Relaxed point defects in CsAuSnS3 (P4/mcc)

Each is one defect in a periodic cell, named by the atoms that it adds and removes. Nearby atoms may have rearranged, and its site needn't be the most stable one. Unless it was free, the lattice is the bulk crystal's, which may come from another functional.

Cs in place of one S atom (Au16Cs17S47Sn16, charge -3), relaxed in r2SCAN+rVV10:
96
Lattice="8.6436 8.6436 0 -8.6436 8.6436 0 0 0 18.9299" pbc="T T T"
S 1.355 14.205 0.041
S -5.271 9.719 0.206
S 3.578 9.914 0.233
Cs 0.443 8.68 0.678
Cs 4.36 4.368 1.687
Sn -3.695 8.262 1.706
Sn -0.019 13.002 1.694
Sn 0.038 4.398 1.928
Sn 4.798 8.279 2.078
Cs 4.548 12.645 2.081
S -1.534 6.368 2.522
Cs -7.904 9.235 2.575
S -2.604 10.049 2.891
S -1.407 14.504 2.947
S -5.311 7.015 2.987
S 1.394 11.549 2.97
S 2.197 6.615 3.254
S 6.218 10.014 3.385
Au 1.88 4.466 4.142
Au -4.521 10.465 4.165
Au -1.609 5.155 4.497
Au -1.609 13.038 4.726
Au 1.454 13.058 4.725
Au 3.886 6.856 4.815
Cs -0.068 8.733 4.84
Au -3.988 7.116 4.9
Au 4.472 10.028 4.901
S 2.122 2.389 5.15
S -1.485 3.599 6.202
Cs 8.207 9.044 6.339
S 5.452 7.001 6.546
S 2.791 10.031 6.523
S 1.309 14.569 6.47
S -1.531 11.608 6.552
S -2.77 7.427 6.84
S 1.327 6.409 6.951
Cs 3.94 4.113 7.457
Cs 4.221 13.059 7.534
Sn -4.724 8.803 7.562
Sn -0.15 4.826 7.738
Sn -0.094 13.101 7.74
Sn 4.067 8.473 7.82
Cs -0.225 8.804 9.04
S 1.03 3.139 9.2
S 5.494 9.859 9.335
S 1.314 11.901 9.387
S -5.597 7.198 9.493
S -3.354 10.083 9.467
S -1.395 14.249 9.483
S -1.509 5.619 9.653
S 2.97 7.339 9.697
Cs -8.61 8.656 10.366
Sn -4.404 8.609 11.044
Sn -0.079 4.262 11.09
Sn -0.012 13.016 11.13
Sn 4.369 8.668 11.197
Cs -4.317 4.355 11.383
Cs -4.331 12.921 11.365
S -1.427 2.685 12.302
S -5.938 9.994 12.326
S -1.334 11.443 12.346
S 1.382 5.632 12.412
S 5.875 7.227 12.401
S -2.894 7.318 12.422
S 1.407 14.458 12.418
S 2.957 10.1 12.497
Au -1.528 4.11 14.136
Au -4.469 10.188 14.109
Au -1.442 12.903 14.142
Au 1.505 4.168 14.198
Au -4.35 7.142 14.204
Cs -8.62 8.627 14.157
Au 1.567 12.992 14.209
Au 4.474 7.209 14.259
Cs 0.066 8.54 14.279
Au 4.474 10.211 14.251
S -2.926 10.132 15.838
S -1.387 5.616 15.879
S -1.358 14.396 15.907
S 1.412 2.752 16.023
S -5.764 7.208 16.038
S 5.979 10.071 15.999
S 1.488 11.518 15.997
S 3.057 7.41 16.08
Cs 4.296 4.379 16.914
Cs -4.246 4.252 17.181
Sn -4.223 8.652 17.211
Sn 0.062 12.988 17.236
Sn -0.042 4.215 17.326
Sn 4.645 8.635 17.443
Cs -8.451 8.685 17.796
S -2.746 7.287 18.585
S 1.355 5.464 18.849
S 6.011 7.199 18.816
S -1.339 2.986 18.927
S -1.265 11.75 18.894

Cs in place of one S atom (Au16Cs17S47Sn16, charge +2, atomic moments summing to 0.7 μB), relaxed in r2SCAN+rVV10:
96
Lattice="8.6436 8.6436 0 -8.6436 8.6436 0 0 0 18.9299" pbc="T T T"
S 3.207 9.955 0.037
S -1.49 11.966 0.032
Cs 1.212 5.481 0.087
S -3.057 7.232 0.055
S -5.376 9.984 0.052
S 1.257 14.253 0.118
Sn 4.479 8.641 1.645
Sn -4.233 8.59 1.743
Sn -0.131 13.057 1.779
Cs 3.997 12.91 1.867
Cs -4.3 12.839 2.161
Sn -1.08 3.323 2.251
S 1.209 2.824 2.755
S -1.727 5.528 2.994
S -5.707 7.213 3.023
S 3.016 7.293 2.959
S -2.761 9.988 3.01
S 1.206 11.478 2.977
S 5.963 10.01 3.084
S -1.509 14.506 3.096
Cs 0.03 8.524 4.515
Au 1.366 4.254 4.584
Au 4.491 7.205 4.748
Cs -8.416 8.569 4.681
Au -4.199 7.09 4.785
Au -4.234 10.105 4.802
Au 4.448 10.234 4.822
Au 1.45 12.942 4.764
Au -1.549 12.975 4.844
Au -1.65 4.214 4.925
S 1.388 5.702 6.393
S -2.709 7.229 6.559
S 5.921 7.318 6.569
S -5.694 10.013 6.602
S 2.932 10.052 6.554
S -1.362 11.449 6.584
S 1.419 14.409 6.563
S -1.344 2.752 6.705
Cs 4.359 4.361 7.532
Cs -4.304 4.355 7.606
Sn -4.181 8.625 7.845
Sn 0.068 4.319 7.851
Sn 4.425 8.678 7.861
Sn 0.009 12.958 7.853
Cs 0.114 8.672 8.477
Cs -8.515 8.639 8.663
S -1.221 5.62 9.489
S -5.413 7.284 9.504
S 3.166 7.317 9.483
S -2.969 9.928 9.545
S 1.332 11.755 9.545
S -1.301 14.203 9.529
S 1.394 3.162 9.565
S 5.611 9.946 9.602
Sn 0.083 4.445 11.212
Sn -4.201 8.589 11.206
Sn 4.318 8.621 11.233
Sn 0.022 12.996 11.225
Cs 4.314 12.947 11.306
Cs -4.292 12.957 11.329
S -5.649 10.041 12.437
S -1.415 3.127 12.529
S 1.517 5.837 12.535
S -2.815 7.108 12.51
S 2.87 10.083 12.466
S -1.435 11.622 12.537
S 1.492 14.421 12.473
S 5.674 7.193 12.598
Cs -8.563 8.72 13.862
Cs 0.001 8.703 13.954
Au -1.591 4.805 14.158
Au -4.174 10.1 14.213
Au 4.39 10.197 14.199
Au -1.497 13.199 14.235
Au -4.343 7.081 14.256
Au 4.147 7.13 14.343
Au 1.496 12.968 14.275
Au 1.514 4.413 14.363
S 5.893 10.039 15.945
S -5.83 7.336 16.026
S -2.718 9.942 16.009
S -1.356 14.698 16.007
S 1.229 11.54 16.085
S 1.359 2.987 16.195
S -1.428 5.995 16.205
S 2.702 7.268 16.168
Sn -0.979 3.57 16.509
Cs -4.181 12.899 16.77
Cs 4.126 13.019 16.985
Sn 4.383 8.613 17.24
Sn -4.23 8.594 17.291
Sn -0.081 13.139 17.307
Cs -8.485 8.703 18.05
Cs -0.083 8.978 18.043
S -1.719 2.92 18.884
S 5.631 7.278 18.922

Cs in place of one S atom (Au16Cs17S47Sn16, charge -2, atomic moments summing to 0.7 μB), relaxed in r2SCAN+rVV10:
96
Lattice="8.6436 8.6436 0 -8.6436 8.6436 0 0 0 18.9299" pbc="T T T"
S -1.252 3.036 0.113
S 1.359 14.233 0.069
S -5.329 9.723 0.166
S 3.527 9.846 0.297
Cs 0.321 8.725 0.619
Cs -4.24 12.888 1.576
Sn -3.806 8.318 1.683
Sn -0.031 13.019 1.704
Sn 0.154 4.5 1.889
Sn 4.705 8.264 2.042
Cs 4.571 12.654 2.127
S -1.448 6.343 2.533
Cs -7.895 9.291 2.613
S -2.604 10.009 2.88
S -5.32 7.012 3.01
S 1.379 11.547 2.96
S -1.45 14.487 2.968
S 2.428 6.748 3.051
S 6.131 9.893 3.36
Au 1.983 4.59 4.014
Au -4.506 10.502 4.152
Au -1.559 5.107 4.49
Au -1.623 13.014 4.745
Au 1.438 13.04 4.728
Au 3.961 6.821 4.779
Cs -0.036 8.722 4.811
Au -3.955 7.103 4.89
Au 4.438 9.997 4.924
S 2.153 2.523 5.104
S -1.483 3.556 6.196
Cs 8.267 9.014 6.359
S 1.315 14.538 6.484
S 5.455 6.978 6.565
S 2.779 10.015 6.553
S -1.511 11.578 6.563
S -2.731 7.405 6.822
S 1.355 6.347 6.86
Cs 3.975 4.087 7.483
Cs -4.413 4.411 7.558
Sn -4.664 8.806 7.563
Sn -0.129 4.795 7.716
Sn 4.067 8.457 7.841
Sn -0.094 13.083 7.764
Cs -0.211 8.793 8.943
S 1.044 3.13 9.202
S 5.511 9.84 9.33
S 1.285 11.888 9.44
S -5.588 7.218 9.475
S -3.315 10.079 9.479
S -1.406 14.26 9.48
S -1.485 5.62 9.62
S 2.958 7.352 9.723
Cs -8.594 8.64 10.405
Sn -4.397 8.615 11.041
Sn -0.086 4.255 11.08
Sn 4.386 8.679 11.21
Sn -0.047 13.04 11.155
Cs -4.334 4.383 11.37
Cs -4.349 12.929 11.351
S -1.445 2.679 12.286
S -5.929 9.998 12.329
S 1.361 5.608 12.43
S 5.885 7.226 12.408
S -2.906 7.309 12.424
S -1.39 11.522 12.422
S 1.389 14.485 12.423
S 3.028 10.128 12.547
Au -1.561 4.074 14.14
Au -4.466 10.162 14.116
Au 1.469 4.13 14.203
Au -4.385 7.121 14.188
Cs 0.041 8.557 14.227
Cs -8.619 8.65 14.166
Au -1.467 13.016 14.189
Au 1.552 13.019 14.211
Au 4.478 7.22 14.259
Au 4.544 10.22 14.304
S -1.434 5.576 15.891
S -2.93 10.087 15.851
S 1.385 2.73 16.045
S -5.804 7.184 16.02
S 1.466 11.543 15.998
S -1.337 14.497 15.965
S 3.033 7.401 16.062
S 5.986 10.049 16.107
Cs 4.298 4.362 16.808
Sn -4.252 8.608 17.192
Cs 4.372 12.886 17.216
Sn 0.076 13.037 17.244
Sn -0.034 4.229 17.326
Sn 4.589 8.597 17.453
Cs -8.521 8.656 17.803
S -2.817 7.255 18.633
S 1.389 5.537 18.783
S 5.892 7.157 18.924
S -1.265 11.789 18.876

Au in place of one S atom (Au17Cs16S47Sn16, charge +1), loosely relaxed in r2SCAN+rVV10:
96
Lattice="8.6436 8.6436 0 -8.6436 8.6436 0 0 0 18.9299" pbc="T T T"
S -3.19 7.373 0.01
S 5.476 7.419 0.004
S 3.102 10.102 0.031
S -1.25 11.741 0.042
S -1.175 3.06 0.148
S 1.469 5.471 0.096
S -5.685 10.03 0.159
Sn -4.419 8.586 1.745
Sn 4.283 8.74 1.724
Sn 0.15 12.924 1.717
Sn 0.24 4.225 1.855
Cs -4.226 4.351 1.888
Cs 4.53 4.533 1.853
Au 2.029 2.286 2.454
S -5.957 7.177 2.908
S -1.298 5.679 3.003
S 2.829 7.285 2.954
S -3.132 10.128 3.048
S 5.798 10.086 2.99
S 1.546 11.456 2.987
S -1.245 14.417 2.955
Au 1.568 3.986 4.394
Au -1.46 4.154 4.742
Au -4.492 7.138 4.704
Au 4.298 7.168 4.746
Cs -0.025 8.62 4.734
Au -4.78 10.248 4.686
Au -1.421 12.923 4.719
Cs -0.101 17.183 4.736
Au 4.3 10.223 4.757
Au 1.63 12.946 4.768
S 1.519 5.5 6.205
S -2.974 7.352 6.427
S -1.328 2.692 6.542
S 2.783 10.103 6.509
S -1.365 11.434 6.495
S 5.748 7.267 6.557
S -6.07 10.044 6.611
S 1.444 14.421 6.551
Cs -4.223 4.328 7.529
Cs -4.241 12.939 7.551
Sn 0.15 4.194 7.689
Sn -4.459 8.659 7.759
Sn 4.23 8.673 7.764
Sn 0.053 12.894 7.761
S -1.185 5.514 9.309
S 3.027 7.302 9.435
S -3.22 9.985 9.432
S 1.452 3.122 9.486
S -5.566 7.278 9.473
S 5.391 10.009 9.486
S 1.397 11.721 9.467
S -1.314 14.072 9.458
Cs 8.534 8.653 9.702
Cs -0.097 8.67 10.242
Sn 0.07 4.366 11.105
Sn -4.402 8.663 11.148
Sn 0.053 12.918 11.149
Sn 4.19 8.65 11.151
Cs -4.302 4.334 11.355
Cs -4.281 12.974 11.386
S -1.375 2.946 12.396
S 1.427 5.841 12.431
S -2.914 7.286 12.442
S 5.696 7.28 12.421
S -5.854 10.085 12.42
S 2.745 10.073 12.44
S -1.371 11.451 12.421
S 1.408 14.438 12.42
Cs 8.564 8.67 14.058
Au 1.556 4.336 14.205
Au -1.431 4.366 14.24
Au -4.397 7.191 14.231
Au 4.231 7.184 14.223
Au -4.399 10.215 14.225
Au 4.274 10.206 14.186
Au -1.467 12.924 14.21
Au 1.56 12.947 14.195
Cs -0.087 8.633 14.259
S 1.463 2.827 15.978
S -5.902 7.284 15.999
S 2.773 7.339 16.027
S 5.78 10.095 15.957
S 1.458 11.444 15.967
S -1.317 14.41 15.985
S -1.289 5.763 16.095
S -2.96 10.109 16.053
Cs -4.279 4.377 16.992
Cs 4.346 4.447 16.995
Sn -4.444 8.694 17.27
Sn 4.266 8.759 17.257
Sn 0.077 12.922 17.258
Sn 0.108 4.261 17.352
Cs -0.073 17.203 18.038
Cs 0.027 8.562 18.316
S 1.426 14.14 18.92

Au in place of one S atom (Au17Cs16S47Sn16, charge -1), relaxed in r2SCAN+rVV10:
96
Lattice="8.6436 8.6436 0 -8.6436 8.6436 0 0 0 18.9299" pbc="T T T"
S 1.537 5.59 0.031
S -1.046 3.163 0.178
S -3.55 7.442 0.195
Cs -0.319 8.523 0.709
Cs 8.504 8.532 0.789
Sn 4.196 8.627 1.621
Sn 0.109 12.937 1.621
Sn -5.032 8.994 1.821
Cs -4.178 13.008 1.835
Cs -4.251 4.317 1.923
Sn 0.335 4.406 1.902
Au 1.992 2.286 2.827
S -1.417 5.882 2.846
S -6.04 7.004 2.943
S 2.768 7.221 2.933
S -3.007 9.959 2.885
S 5.759 9.955 2.865
S 1.425 11.375 2.87
S -1.301 14.408 2.895
Au 1.439 4.494 4.343
Au -1.526 4.407 4.636
Au -4.506 7.105 4.666
Au 4.269 7.098 4.694
Au 4.319 10.137 4.669
Au -4.416 10.221 4.731
Au 1.568 12.831 4.675
Au -1.475 12.946 4.683
Cs -0.065 8.632 4.852
Cs -0.011 17.194 4.897
S -1.365 2.876 6.374
S 1.523 5.699 6.377
S -2.958 7.251 6.397
S 1.47 14.338 6.44
S 5.76 7.195 6.463
S -5.874 10.119 6.547
S 2.856 10.064 6.465
S -1.426 11.485 6.479
Cs -4.268 4.306 7.522
Cs -4.277 12.95 7.603
Sn 0.065 4.297 7.659
Sn -4.38 8.65 7.699
Sn 4.312 8.632 7.707
Sn 0.024 12.933 7.712
S -1.297 5.545 9.305
S 1.334 3.135 9.43
S -5.543 7.293 9.41
S 3.116 7.308 9.406
S -3.134 9.964 9.39
S 5.525 9.969 9.393
S 1.359 11.753 9.422
S -1.305 14.167 9.395
Cs -0.003 0.029 10.342
Cs -0.009 8.67 10.283
Sn -0.009 4.398 11.07
Sn -4.312 8.62 11.087
Sn 4.32 8.645 11.092
Sn 0.024 12.979 11.095
Cs -4.312 4.326 11.367
Cs -4.316 12.966 11.439
S 1.363 5.947 12.279
S -2.747 7.262 12.295
S 5.864 7.301 12.339
S 1.381 14.505 12.343
S -1.37 2.93 12.396
S -5.813 9.997 12.353
S 2.822 10.02 12.358
S -1.349 11.467 12.356
Au 1.519 4.513 14.096
Au -4.206 7.04 14.087
Au 4.39 7.113 14.117
Au 1.591 13.026 14.116
Au -1.458 4.341 14.248
Au -4.36 10.087 14.164
Au 4.265 10.163 14.168
Au -1.461 12.93 14.151
Cs 0.016 0.083 14.448
Cs -0.016 8.644 14.424
S 1.511 3.004 15.841
S -5.738 7.069 15.814
S 2.87 7.13 15.862
S 1.554 11.538 15.891
S -1.344 14.415 15.924
S -2.904 9.929 15.956
S 5.703 10.052 15.98
S -1.316 5.747 16.093
Cs -4.217 12.909 16.975
Cs -4.2 4.337 17.158
Sn -4.464 8.58 17.226
Sn 4.207 8.615 17.174
Sn 0.112 12.97 17.165
Sn 0.184 4.336 17.345
S -5.85 10.046 18.559
S -1.234 11.765 18.84
S 5.42 7.306 18.864
S 2.971 9.926 18.856
S 1.426 14.158 18.868

Au in place of one S atom (Au17Cs16S47Sn16, charge -3), relaxed in r2SCAN+rVV10:
96
Lattice="8.6436 8.6436 0 -8.6436 8.6436 0 0 0 18.9299" pbc="T T T"
S -3.762 7.369 0
S 1.362 14.247 0.063
Cs -0.527 8.375 0.153
S -6.564 9.829 1.485
Sn 4.201 8.544 1.648
Cs -4.253 12.857 1.672
Sn 0.044 12.952 1.68
Sn 0.188 4.249 1.847
Cs -4.159 4.258 1.81
Sn -4.656 8.45 1.955
S -1.376 5.978 2.85
S 2.824 7.062 2.924
S -2.909 9.875 2.874
S 5.677 9.934 2.924
S 1.467 11.473 2.919
S -1.449 14.309 2.979
Au 2.035 2.734 3.351
S -5.594 6.78 3.447
Cs -8.553 8.612 4.354
Cs -0.023 8.671 4.593
Au -1.359 4.52 4.655
Au 4.293 6.989 4.717
Au -4.356 10.132 4.7
Au 4.224 10.055 4.72
Au 1.517 12.929 4.728
Au -1.539 12.831 4.76
Au -3.957 6.977 5.048
Au 1.836 4.591 5.072
S -1.258 2.99 6.415
S 5.809 7.204 6.471
S 1.376 14.43 6.5
S -5.716 9.92 6.592
S 2.809 9.985 6.559
S -1.404 11.415 6.594
S 1.338 6.208 6.802
S -2.51 7.326 6.814
Cs -4.269 4.308 7.458
Cs -4.36 12.915 7.535
Sn 0.036 4.485 7.773
Sn 4.327 8.575 7.761
Sn -0.017 12.971 7.776
Sn -4.219 8.604 7.89
Cs -8.563 8.691 8.434
Cs 0.031 8.685 8.968
S 5.575 9.955 9.395
S -1.343 14.219 9.441
S 1.318 3.175 9.457
S -1.399 5.51 9.525
S -5.484 7.27 9.549
S 3.191 7.278 9.511
S 1.354 11.838 9.481
S -3.121 10.007 9.603
Sn 4.412 8.645 11.143
Sn -0.014 4.349 11.174
Sn 0.003 13.054 11.158
Sn -4.31 8.618 11.267
Cs -4.31 4.343 11.352
Cs 4.313 4.325 11.397
S 2.886 10.042 12.34
S -1.427 2.893 12.446
S 1.405 5.854 12.383
S 5.906 7.235 12.365
S -1.389 11.582 12.424
S 1.442 14.505 12.379
S -2.82 7.206 12.481
S -5.752 10.088 12.47
Cs 0.024 0.055 14.018
Au 4.4 7.113 14.123
Au -1.514 4.407 14.212
Au 1.506 4.366 14.161
Au -4.413 7.058 14.182
Cs -0.018 8.729 14.194
Au -4.225 10.104 14.244
Au 4.297 10.16 14.171
Au 1.593 13.039 14.172
Au -1.463 13.056 14.211
S 2.853 7.18 15.841
S 1.338 2.88 15.926
S -5.981 7.174 15.863
S -1.315 5.908 15.972
S -2.806 9.838 16.047
S 5.707 10.037 15.998
S 1.491 11.565 15.961
S -1.348 14.514 16.008
Cs -4.286 12.88 16.826
Cs -4.242 4.467 16.978
Sn 4.21 8.598 17.203
Sn 0.114 13.05 17.23
Sn 0.03 4.397 17.291
Sn -4.91 9.048 17.282
Cs -0.05 0.112 17.974
S -1.376 3.211 18.835
S 1.47 5.569 18.83
S 5.481 7.302 18.879
S 2.945 9.854 18.902
S -1.228 11.777 18.863

Au in place of one S atom (Au17Cs16S47Sn16, charge -2, atomic moments summing to 0.7 μB), relaxed in r2SCAN+rVV10:
96
Lattice="8.6436 8.6436 0 -8.6436 8.6436 0 0 0 18.9299" pbc="T T T"
S 1.536 5.614 0.015
S -3.676 7.363 0.01
S 2.933 9.82 0.026
S 1.417 14.245 0.041
S -1.15 3.193 0.116
S -6.585 9.789 1.349
Sn 4.212 8.521 1.691
Cs -4.171 12.868 1.671
Sn 0.108 12.969 1.684
Cs -4.142 4.224 1.775
Sn 0.298 4.393 1.902
Sn -4.686 8.424 1.909
S -1.37 5.882 2.927
S 2.879 7.013 2.999
S -3.047 9.882 2.954
S 5.687 9.925 2.954
S 1.514 11.504 2.955
S -1.4 14.334 2.958
Au 1.959 2.701 3.161
S -5.655 6.755 3.379
Cs 0.062 17.217 4.352
Cs -0.031 8.689 4.501
Au -1.389 4.402 4.71
Au -4.587 10.147 4.692
Au 4.214 10.067 4.733
Au -1.506 12.856 4.737
Au 4.366 7.021 4.774
Au 1.533 12.969 4.756
Au 1.702 4.567 4.895
Au -4.066 7.028 5.012
S -1.268 2.895 6.473
S 1.348 14.447 6.546
S 5.841 7.26 6.551
S -5.882 9.971 6.621
S 2.786 9.993 6.56
S -1.415 11.42 6.557
S 1.319 6.073 6.709
S -2.61 7.412 6.76
Cs -4.282 4.328 7.443
Cs 4.264 4.307 7.483
Sn 0.015 4.415 7.814
Sn 4.313 8.624 7.801
Sn -0.041 12.954 7.789
Sn -4.298 8.685 7.881
Cs 0.014 0.024 8.497
Cs -0.01 8.688 8.764
S 1.313 3.165 9.511
S -1.378 5.535 9.518
S 3.14 7.321 9.526
S 5.533 9.999 9.45
S 1.332 11.806 9.481
S -1.364 14.184 9.464
S -5.515 7.343 9.55
S -3.149 10.069 9.564
Sn -0.027 4.366 11.206
Sn 4.364 8.677 11.182
Sn -0.013 13.01 11.168
Cs -4.324 4.36 11.331
Sn -4.299 8.672 11.253
Cs 4.311 4.361 11.37
S 1.411 5.839 12.426
S -2.796 7.23 12.419
S 5.848 7.261 12.41
S 2.894 10.098 12.421
S -1.427 11.564 12.444
S 1.429 14.463 12.388
S -1.451 2.937 12.496
S -5.718 10.128 12.5
Cs -8.584 8.694 13.971
Au -4.377 7.053 14.126
Cs -0.01 8.713 14.1
Au 1.527 4.355 14.207
Au 4.338 7.125 14.165
Au 4.324 10.175 14.241
Au 1.591 12.992 14.179
Au -1.447 13.052 14.219
Au -1.472 4.413 14.287
Au -4.181 10.093 14.253
S -5.942 7.134 15.816
S 2.817 7.171 15.913
S 1.41 2.876 15.99
S -2.749 9.789 16.042
S 1.499 11.52 15.976
S -1.293 14.524 16.003
S -1.248 5.87 16.08
S 5.735 10.011 16.068
Cs -4.195 12.859 16.811
Cs -4.221 4.46 16.962
Sn -4.876 8.989 17.244
Sn 0.146 13.043 17.228
Sn 4.21 8.584 17.252
Sn 0.136 4.379 17.374
Cs 8.576 8.697 17.898
Cs -0.472 8.463 18.38
S 5.482 7.275 18.915
S -1.199 11.802 18.889

Au in place of one Cs atom (Au17Cs15S48Sn16, charge +2), relaxed in r2SCAN+rVV10:
96
Lattice="8.6436 8.6436 0 -8.6436 8.6436 0 0 0 18.9299" pbc="T T T"
S -0.972 3.154 0.15
S -3.158 7.666 0.157
S 3.161 9.616 0.16
S 0.975 14.122 0.16
Sn 0.361 4.614 1.588
Sn 4.624 8.279 1.592
Sn -4.624 9.002 1.587
Sn -0.36 12.657 1.592
Cs 4.318 12.961 2.306
Au -4.321 12.96 2.634
S 2.112 3.377 2.899
S -1.166 5.876 2.898
S 3.389 6.527 2.904
S -5.895 7.477 2.891
S 5.894 9.805 2.897
S -3.387 10.75 2.901
S 1.164 11.386 2.899
S -2.111 13.896 2.901
Au -1.234 4.341 4.624
Au -4.362 7.404 4.618
Au 4.357 9.879 4.621
Au 1.237 12.923 4.623
Cs -0.001 8.633 4.793
Cs 0.001 17.281 4.782
Au 1.767 4.564 4.866
Au 4.576 6.876 4.871
Au -4.576 10.406 4.868
Au -1.766 12.71 4.868
S -1.273 2.878 6.411
S -2.893 7.358 6.399
S 2.887 9.924 6.401
S 1.28 14.391 6.406
S 1.416 5.918 6.703
S 5.923 7.235 6.712
S -5.924 10.052 6.71
S -1.412 11.356 6.704
Cs -4.319 4.319 7.361
Sn 0.013 4.33 7.819
Sn -4.33 8.648 7.816
Sn 4.327 8.638 7.819
Sn -0.007 12.944 7.819
Cs -4.319 12.964 7.783
S -1.427 5.483 9.436
S -5.481 7.215 9.441
S 5.48 10.072 9.441
S 1.428 11.793 9.441
S 1.321 3.165 9.531
S 3.16 7.326 9.526
S -3.158 9.959 9.522
S -1.316 14.114 9.526
Cs 8.641 8.64 9.856
Cs -0.001 8.638 9.96
Sn -0.078 4.352 11.174
Sn -4.346 8.569 11.172
Sn 4.347 8.719 11.174
Sn 0.078 12.929 11.175
Cs -4.323 4.323 11.324
Cs 4.322 4.324 11.561
S -1.446 2.859 12.45
S 1.323 5.888 12.359
S -2.849 7.201 12.444
S 5.88 7.319 12.361
S -5.876 9.971 12.363
S 2.853 10.086 12.45
S -1.327 11.4 12.365
S 1.443 14.426 12.448
Au 1.482 4.399 14.132
Au 4.393 7.161 14.136
Cs -8.642 8.643 14.073
Cs 0.002 8.644 14.096
Au -4.386 10.124 14.135
Au -1.478 12.888 14.138
Au -1.564 4.319 14.248
Au -4.308 7.078 14.243
Au 4.313 10.206 14.249
Au 1.567 12.967 14.248
S 1.448 2.866 15.869
S 2.865 7.198 15.878
S -2.857 10.084 15.876
S -1.437 14.421 15.876
S -1.428 5.771 16.056
S -5.761 7.209 16.05
S 5.768 10.072 16.054
S 1.437 11.516 16.056
Cs -4.317 12.963 17.077
Sn 0.122 4.344 17.199
Sn 4.346 8.524 17.204
Sn -4.341 8.758 17.199
Sn -0.114 12.937 17.204
Cs -4.317 4.32 17.308
Cs 0.004 8.64 17.902
Cs 0.003 17.282 17.888
S 1.546 5.708 18.727
S 5.716 7.1 18.727
S -5.712 10.183 18.721
S -1.541 11.569 18.726

Au in place of one Cs atom (Au17Cs15S48Sn16, charge +1, atomic moments summing to 0.7 μB), relaxed in r2SCAN+rVV10:
96
Lattice="8.6436 8.6436 0 -8.6436 8.6436 0 0 0 18.9299" pbc="T T T"
S -1.072 3.146 0.125
S -3.152 7.566 0.129
S 3.155 9.715 0.129
S 1.075 14.133 0.128
Sn 0.289 4.535 1.633
Sn 4.548 8.352 1.635
Sn -4.546 8.929 1.633
Sn -0.288 12.741 1.634
Cs 4.321 12.962 2.21
Au -4.321 12.961 2.617
S 2.023 3.312 2.884
S -1.24 5.858 2.894
S 3.326 6.62 2.891
S -5.873 7.399 2.888
S 5.873 9.883 2.89
S -3.323 10.66 2.889
S 1.241 11.413 2.89
S -2.02 13.964 2.888
Au -1.303 4.341 4.637
Au -4.356 7.333 4.63
Au 4.354 9.949 4.631
Au 1.304 12.927 4.635
Cs 0.002 8.637 4.704
Cs 0.001 17.281 4.699
Au 1.736 4.552 4.832
Au 4.567 6.91 4.838
Au -4.563 10.373 4.837
Au -1.735 12.722 4.835
S -1.298 2.868 6.419
S -2.876 7.334 6.406
S 2.874 9.948 6.407
S 1.299 14.401 6.416
S 1.403 5.915 6.664
S 5.921 7.25 6.676
S -5.92 10.035 6.674
S -1.403 11.358 6.666
Cs -4.32 4.319 7.359
Cs -4.32 12.964 7.702
Sn 0.003 4.339 7.788
Sn -4.332 8.637 7.786
Sn 4.333 8.648 7.787
Sn 0 12.933 7.789
S -1.421 5.493 9.432
S -5.483 7.216 9.436
S 5.484 10.07 9.436
S 1.423 11.783 9.436
S 1.314 3.17 9.509
S 3.16 7.335 9.503
S -3.158 9.95 9.5
S -1.311 14.107 9.506
Cs -0.002 17.283 9.926
Cs -0.001 8.639 10.034
Sn -0.072 4.355 11.16
Sn -4.345 8.571 11.158
Sn 4.346 8.716 11.159
Sn 0.073 12.926 11.161
Cs -4.321 4.322 11.324
Cs 4.323 4.322 11.529
S -1.433 2.856 12.441
S 1.329 5.879 12.368
S -2.844 7.211 12.438
S 5.874 7.317 12.363
S -5.87 9.97 12.365
S 2.849 10.075 12.442
S -1.329 11.405 12.372
S 1.432 14.428 12.438
Cs -8.642 8.642 14.125
Au -1.574 4.317 14.239
Au 1.481 4.406 14.151
Au -4.306 7.067 14.235
Au 4.406 7.164 14.151
Cs 0.003 8.642 14.155
Au -4.4 10.12 14.152
Au 4.312 10.217 14.238
Au -1.478 12.879 14.155
Au 1.577 12.968 14.237
S 1.435 2.891 15.902
S 2.896 7.209 15.908
S -2.89 10.073 15.908
S -1.428 14.394 15.906
S -1.457 5.775 16.042
S -5.77 7.181 16.033
S 5.776 10.101 16.036
S 1.462 11.509 16.039
Sn 0.071 4.35 17.223
Sn 4.357 8.574 17.224
Sn -4.351 8.707 17.223
Sn -0.066 12.932 17.224
Cs -4.319 12.963 17.201
Cs -4.32 4.32 17.309
Cs 0.002 8.64 17.99
Cs 0.002 17.283 17.962
S 1.468 5.679 18.778
S 5.688 7.176 18.777
S -5.685 10.105 18.774
S -1.465 11.602 18.776
